Relaxed surfaces of Sc35GeN32 (P4mm)

Miller indices refer to the conventional cell with roughly a = 4.5 Å, c = 40.4 Å. A slab's termination, or an adsorbate's site, needn't be the most stable one. Unless it was free, the lattice is the bulk crystal's, which may come from another functional.

A (201) slab (5 Ge, 160 N and 175 Sc atoms), relaxed in r2SCAN with the first 128 atoms held:
340
Lattice="4.4925 0 0 0 80.9802 0 0 0 25.9946" pbc="T T F"
Sc 2.246 22.241 10.936
N 0 22.257 10.936
Sc 0 62.729 10.935
N 2.246 62.747 10.936
Sc 0 24.48 11.06
N 2.246 24.506 11.061
N 0 65 11.062
Sc 2.246 64.97 11.06
Sc 2.246 26.727 11.185
N 0 26.761 11.187
Sc 0 67.199 11.184
N 2.246 67.251 11.187
Sc 0 28.954 11.309
N 2.246 29.005 11.311
Sc 2.246 69.444 11.309
N 0 69.513 11.312
Sc 2.246 31.247 11.436
N 0 31.297 11.439
Sc 0 71.618 11.429
N 2.246 71.787 11.439
Sc 0 33.493 11.561
N 2.246 33.495 11.561
Sc 2.246 73.983 11.561
N 0 35.74 11.686
Sc 2.246 35.728 11.685
N 2.246 76.23 11.686
Sc 0 76.314 11.69
Sc 0 37.941 11.808
N 2.246 37.91 11.806
Sc 2.246 78.431 11.808
N 0 78.581 11.816
Sc 0 80.73 11.936
Ge 2.246 40.582 11.955
N 0 1.882 12.054
Sc 2.246 1.932 12.057
Sc 0 42.422 12.057
N 2.246 4.082 12.176
Sc 0 4.164 12.181
N 0 44.572 12.176
Sc 2.246 44.764 12.187
N 0 6.379 12.304
Sc 2.246 6.445 12.308
Sc 0 46.935 12.308
N 2.246 46.859 12.303
N 2.246 8.629 12.429
Sc 0 8.669 12.431
N 0 49.119 12.429
Sc 2.246 49.174 12.432
N 0 10.885 12.554
Sc 2.246 10.912 12.556
Sc 0 51.402 12.556
N 2.246 51.372 12.554
Sc 0 13.149 12.68
N 2.246 13.134 12.679
N 0 53.624 12.679
Sc 2.246 53.642 12.68
N 0 15.385 12.804
Sc 2.246 15.391 12.805
Sc 0 55.881 12.805
N 2.246 55.873 12.804
Sc 0 17.632 12.929
N 2.246 17.633 12.929
N 0 58.123 12.929
Sc 2.246 58.123 12.929
N 0 19.883 13.054
Sc 2.246 19.874 13.054
Sc 0 60.364 13.054
N 2.246 60.372 13.054
Sc 0 22.114 13.178
N 2.246 22.132 13.179
N 0 62.622 13.179
Sc 2.246 62.607 13.178
N 0 24.385 13.304
Sc 2.246 24.355 13.303
Sc 0 64.845 13.303
N 2.246 64.871 13.304
Sc 0 26.585 13.427
N 2.246 26.637 13.429
N 0 67.127 13.429
Sc 2.246 67.092 13.428
Sc 2.246 28.829 13.551
N 0 28.898 13.555
Sc 0 69.32 13.551
N 2.246 69.37 13.554
Sc 0 31.004 13.672
N 2.246 31.172 13.682
Sc 2.246 71.612 13.679
N 0 71.663 13.682
Sc 2.246 33.368 13.804
Sc 0 73.858 13.804
N 2.246 73.86 13.804
N 2.246 35.616 13.928
Sc 0 35.699 13.933
N 0 76.106 13.928
Sc 2.246 76.093 13.928
N 2.246 78.275 14.049
Sc 2.246 37.816 14.051
N 0 37.966 14.059
Sc 0 78.306 14.051
Sc 0 40.116 14.178
Ge 2.246 80.948 14.197
Sc 0 1.808 14.3
N 0 42.248 14.297
Sc 2.246 42.298 14.3
N 0 3.958 14.419
Sc 2.246 4.149 14.43
N 2.246 44.448 14.419
Sc 0 44.529 14.424
N 2.246 6.245 14.546
N 0 46.745 14.547
Sc 0 6.32 14.55
Sc 2.246 46.81 14.55
N 0 8.505 14.672
Sc 2.246 8.559 14.675
Sc 0 49.034 14.674
N 2.246 48.995 14.672
Sc 0 10.787 14.799
N 2.246 10.757 14.797
N 0 51.251 14.797
Sc 2.246 51.277 14.799
N 0 13.01 14.922
Sc 2.246 13.027 14.923
Sc 0 53.515 14.923
N 2.246 53.5 14.922
Sc 0 15.266 15.047
N 2.246 15.259 15.047
N 0 55.75 15.047
Sc 2.246 55.756 15.047
Sc 0 0.25 7.438
Sc 2.246 2.379 7.516
N 0 2.205 7.567
Sc 0 42.684 7.649
N 2.246 4.416 7.727
Ge 2.246 40.993 7.662
N 0 44.788 7.663
Sc 0 4.532 7.782
Sc 2.246 45.07 7.756
N 0 6.664 7.856
Sc 2.246 6.75 7.876
N 2.246 47.11 7.851
Sc 0 47.23 7.897
N 2.246 8.901 7.983
Sc 0 8.955 8.01
N 0 49.364 7.973
Sc 2.246 49.452 8.011
N 0 11.148 8.11
Sc 2.246 11.181 8.131
N 2.246 51.619 8.107
Sc 0 51.672 8.133
N 2.246 13.394 8.237
N 0 53.871 8.234
Sc 0 13.409 8.254
Sc 2.246 53.902 8.255
N 0 15.642 8.363
Sc 2.246 15.644 8.378
Sc 0 56.136 8.378
N 2.246 56.123 8.361
Sc 0 17.88 8.503
N 2.246 17.891 8.488
N 0 58.374 8.488
Sc 2.246 58.374 8.503
N 0 20.142 8.615
Sc 2.246 20.118 8.628
Sc 0 60.612 8.628
N 2.246 60.626 8.615
N 2.246 22.393 8.741
N 0 62.876 8.744
Sc 0 22.354 8.756
Sc 2.246 62.853 8.756
N 0 24.644 8.866
Sc 2.246 24.591 8.883
Sc 0 65.092 8.879
N 2.246 65.124 8.867
Sc 0 26.819 9.005
N 2.246 26.898 8.982
Sc 2.246 67.337 9.006
N 0 67.378 8.995
Sc 2.246 29.053 9.142
N 0 29.15 9.115
Sc 0 69.57 9.114
N 2.246 69.615 9.116
Sc 0 31.226 9.242
N 2.246 31.452 9.2
Sc 0 74.063 9.224
Sc 2.246 71.835 9.284
N 0 71.889 9.259
Sc 2.246 33.602 9.393
N 2.246 35.883 9.433
Sc 0 40.297 9.382
N 2.246 74.07 9.368
Sc 0 35.978 9.502
N 0 76.295 9.496
Sc 2.246 76.29 9.523
Ge 2.246 0.3 9.62
N 0 38.173 9.645
Sc 0 78.412 9.599
N 2.246 78.397 9.629
Sc 2.246 38.042 9.69
Sc 0 2.089 9.839
N 0 42.516 9.837
N 0 4.262 9.913
Sc 2.246 42.541 9.9
N 2.246 44.746 9.898
Sc 2.246 4.424 9.968
Sc 0 44.77 9.95
N 0 47.018 10.033
N 2.246 6.539 10.051
Sc 0 6.591 10.086
Sc 2.246 47.06 10.081
N 0 8.787 10.174
Sc 2.246 8.817 10.199
Sc 0 49.292 10.199
N 2.246 49.268 10.17
Sc 0 11.043 10.318
N 2.246 11.031 10.299
N 0 51.515 10.295
Sc 2.246 51.531 10.319
N 0 13.275 10.424
Sc 2.246 13.279 10.439
Sc 0 53.769 10.44
N 2.246 53.761 10.422
N 2.246 15.519 10.548
N 0 56.006 10.547
Sc 0 15.518 10.562
Sc 2.246 56.008 10.562
N 0 17.763 10.675
Sc 2.246 17.759 10.686
Sc 0 58.249 10.686
N 2.246 58.252 10.674
Sc 0 20 10.813
N 2.246 20.008 10.799
N 0 60.498 10.799
Sc 2.246 60.49 10.812
N 0 17.505 15.184
Sc 2.246 17.507 15.17
Sc 0 57.998 15.17
N 2.246 57.996 15.184
Sc 0 19.747 15.296
N 2.246 19.749 15.309
N 0 60.242 15.309
Sc 2.246 60.24 15.298
N 0 21.994 15.435
Sc 2.246 21.987 15.419
Sc 0 62.48 15.422
N 2.246 62.488 15.435
Sc 0 24.223 15.542
Sc 2.246 64.719 15.546
N 2.246 24.238 15.561
N 0 64.736 15.56
N 0 26.482 15.684
Sc 2.246 26.462 15.662
Sc 0 66.95 15.67
N 2.246 66.982 15.685
Sc 0 28.691 15.784
N 2.246 28.725 15.815
N 0 69.235 15.806
Sc 2.246 69.184 15.787
Sc 2.246 30.97 15.92
Sc 0 71.362 15.91
N 2.246 71.495 15.932
N 0 30.99 15.952
Sc 0 33.211 16.046
Sc 2.246 73.697 16.048
N 2.246 33.198 16.078
Sc 2.246 35.431 16.137
Sc 0 76.013 16.138
N 0 35.419 16.154
N 2.246 75.928 16.17
N 2.246 37.565 16.314
Sc 0 80.556 16.322
Sc 0 37.736 16.352
Ge 2.246 40.519 16.393
Sc 2.246 78.203 16.364
N 0 78.324 16.361
N 0 1.648 16.51
Sc 0 42.163 16.487
Sc 2.246 1.792 16.587
N 2.246 3.859 16.624
Sc 0 3.973 16.585
Sc 2.246 44.54 16.615
Sc 2.246 6.22 16.744
N 0 44.289 16.679
N 2.246 46.602 16.746
Sc 0 46.711 16.719
N 0 6.13 16.755
Sc 0 8.438 16.851
N 2.246 8.377 16.873
N 0 48.857 16.879
Sc 2.246 48.942 16.853
N 0 10.632 16.996
Sc 2.246 10.674 16.978
N 2.246 51.114 16.996
Sc 0 51.168 16.975
Sc 0 12.908 17.101
N 2.246 12.881 17.117
N 0 53.367 17.118
Sc 2.246 53.404 17.101
N 0 15.13 17.242
Sc 2.246 15.147 17.227
Sc 0 55.641 17.226
N 2.246 55.617 17.242
Sc 0 17.384 17.354
N 2.246 17.379 17.369
N 0 57.868 17.369
Sc 2.246 57.879 17.354
N 0 19.63 17.496
Sc 2.246 19.621 17.48
Sc 0 60.117 17.48
N 2.246 60.119 17.496
Sc 0 21.856 17.604
N 2.246 21.878 17.623
N 0 62.37 17.621
Sc 2.246 62.356 17.606
N 0 24.127 17.748
Sc 2.246 24.088 17.727
Sc 0 64.592 17.732
N 2.246 64.617 17.748
Sc 0 26.309 17.85
N 2.246 26.375 17.88
Sc 2.246 66.832 17.854
N 0 66.87 17.869
Sc 2.246 28.535 17.965
N 0 28.619 17.999
Sc 0 69.056 17.99
N 2.246 69.102 17.998
Sc 0 30.693 18.113
Sc 2.246 71.312 18.075
N 0 71.373 18.102
N 2.246 30.902 18.173
Sc 2.246 33.071 18.225
N 2.246 73.538 18.241
N 0 75.761 18.332
Sc 2.246 75.755 18.308
N 2.246 35.277 18.406
Sc 0 35.413 18.362
N 0 37.422 18.415
Sc 2.246 37.495 18.37
Sc 0 73.515 18.381
Sc 0 77.838 18.514
N 2.246 77.849 18.491

A (101) slab (3 Ge, 96 N and 105 Sc atoms), relaxed in r2SCAN with the first 72 atoms held:
204
Lattice="4.4925 0 0 0 40.6766 0 0 0 28.2953" pbc="T T F"
Sc 0 17.303 11.915
N 2.246 17.304 11.915
Sc 0 37.643 11.915
N 2.246 37.612 11.912
N 0 19.544 12.164
Sc 2.246 19.535 12.163
Ge 2.246 40.272 12.207
Sc 0 1.427 12.411
Sc 0 21.764 12.411
N 2.246 21.783 12.413
N 0 3.567 12.649
Sc 2.246 3.758 12.67
N 0 24.025 12.662
Sc 2.246 23.995 12.659
N 2.246 5.844 12.902
Sc 0 5.919 12.91
Sc 0 26.215 12.905
N 2.246 26.266 12.911
N 0 8.094 13.152
Sc 2.246 8.148 13.158
Sc 2.246 28.449 13.154
N 0 28.517 13.161
N 2.246 10.335 13.401
Sc 0 10.366 13.404
Sc 0 30.614 13.394
N 2.246 30.781 13.413
N 0 12.578 13.65
Sc 2.246 12.595 13.652
Sc 2.246 32.967 13.656
Sc 0 14.824 13.9
N 2.246 14.817 13.899
N 2.246 35.204 13.904
Sc 0 35.287 13.914
N 0 17.056 14.148
Sc 2.246 17.056 14.148
Sc 2.246 37.395 14.148
N 0 37.544 14.164
Sc 0 19.287 14.396
N 2.246 19.295 14.396
Sc 0 39.684 14.402
N 0 1.13 14.638
Sc 2.246 1.179 14.643
N 0 21.535 14.645
Sc 2.246 21.519 14.644
N 2.246 3.319 14.881
Sc 0 3.401 14.89
Sc 0 23.747 14.891
N 2.246 23.773 14.894
N 0 5.606 15.135
Sc 2.246 5.671 15.143
N 0 26.018 15.144
Sc 2.246 25.984 15.14
N 2.246 7.845 15.384
Sc 0 7.885 15.389
Sc 0 28.201 15.386
N 2.246 28.252 15.392
N 0 10.091 15.634
Sc 2.246 10.117 15.637
N 0 30.533 15.645
Sc 2.246 30.483 15.64
Sc 0 12.345 15.884
N 2.246 12.33 15.883
Sc 0 32.719 15.888
N 2.246 32.721 15.888
N 0 14.57 16.131
Sc 2.246 14.576 16.132
Sc 2.246 34.944 16.135
N 0 34.956 16.137
Sc 0 16.807 16.38
N 2.246 16.808 16.38
Sc 0 37.147 16.38
N 2.246 37.116 16.377
Sc 0 18.104 7.439
N 2.246 18.075 7.439
N 0 20.138 7.756
Sc 2.246 20.142 7.779
Ge 2.246 0.258 7.935
Sc 0 1.931 8.021
Sc 0 22.329 8.023
N 2.246 22.361 8.003
N 0 4.028 8.157
Sc 2.246 4.302 8.262
Sc 2.246 24.516 8.266
N 0 24.558 8.252
N 2.246 6.331 8.469
Sc 0 6.447 8.522
Sc 0 26.713 8.505
N 2.246 26.789 8.486
N 0 8.57 8.717
N 0 29.017 8.736
Sc 2.246 8.654 8.759
Sc 2.246 28.92 8.756
N 2.246 31.314 8.938
N 2.246 10.803 8.975
Sc 0 10.852 9.005
Sc 0 31.076 8.964
N 0 13.037 9.233
Sc 2.246 33.447 9.241
Sc 2.246 13.059 9.262
N 2.246 35.726 9.423
Sc 0 15.217 9.5
N 2.246 15.222 9.487
N 0 17.513 9.51
Sc 2.246 17.474 9.492
Sc 0 35.815 9.498
Sc 0 40.129 9.621
Sc 2.246 37.855 9.814
N 0 38.004 9.77
N 2.246 19.828 9.935
Sc 0 19.806 9.956
N 0 1.642 10.197
N 0 22.046 10.173
Sc 2.246 22.035 10.198
Sc 2.246 1.659 10.264
Sc 0 3.883 10.439
N 2.246 3.859 10.383
Sc 0 24.266 10.445
N 2.246 24.286 10.425
N 0 6.12 10.642
Sc 2.246 6.161 10.696
N 0 26.515 10.667
Sc 2.246 26.489 10.69
Sc 0 8.378 10.94
N 2.246 8.355 10.903
Sc 0 28.708 10.933
N 2.246 28.749 10.904
N 0 31.011 11.142
N 0 10.59 11.154
Sc 2.246 10.605 11.185
Sc 2.246 30.983 11.175
Sc 0 12.821 11.441
N 2.246 12.813 11.417
Sc 0 33.217 11.407
N 2.246 33.22 11.374
N 0 15.077 11.637
N 0 35.46 11.638
Sc 2.246 15.094 11.66
Sc 2.246 35.425 11.693
N 0 19.068 16.625
Sc 2.246 19.069 16.607
Ge 2.246 39.733 16.705
Sc 0 0.95 16.855
Sc 0 21.287 16.871
N 2.246 21.291 16.888
N 0 3.099 17.135
Sc 2.246 3.266 17.105
N 0 23.526 17.138
Sc 2.246 23.511 17.12
Sc 0 5.419 17.349
N 2.246 5.363 17.379
Sc 0 25.727 17.368
N 2.246 25.757 17.389
N 0 7.593 17.622
Sc 2.246 7.63 17.599
Sc 2.246 27.947 17.608
N 0 27.999 17.634
Sc 0 9.85 17.846
N 2.246 9.833 17.874
Sc 0 30.113 17.852
N 2.246 30.247 17.886
N 0 12.051 18.109
Sc 2.246 12.078 18.088
Sc 2.246 32.436 18.121
Sc 0 34.747 18.335
N 2.246 34.658 18.367
Sc 0 14.416 18.544
N 2.246 14.367 18.527
N 0 16.657 18.546
Sc 2.246 16.675 18.534
Sc 2.246 36.917 18.679
N 0 37.036 18.69
Sc 0 18.836 18.787
N 2.246 18.835 18.805
Sc 0 39.273 18.752
Sc 2.246 21.053 19.048
N 0 0.647 19.059
N 0 21.066 19.065
Sc 2.246 0.797 19.152
N 2.246 2.846 19.3
Sc 0 2.971 19.276
Sc 0 23.267 19.299
N 2.246 23.29 19.318
Sc 2.246 25.491 19.546
N 0 5.095 19.562
Sc 2.246 5.188 19.554
N 0 25.529 19.565
N 2.246 7.32 19.799
Sc 0 7.375 19.78
Sc 0 27.699 19.804
N 2.246 27.748 19.817
N 0 9.52 20.047
Sc 2.246 9.561 20.024
Sc 2.246 29.944 20.013
N 0 30.01 20.044
Sc 0 11.747 20.263
N 2.246 11.746 20.288
N 2.246 32.163 20.299
Sc 0 32.127 20.442
N 0 34.376 20.513
Sc 2.246 34.37 20.491
N 0 13.812 20.603
Sc 2.246 13.785 20.599
Sc 0 36.439 20.809
N 2.246 36.451 20.788
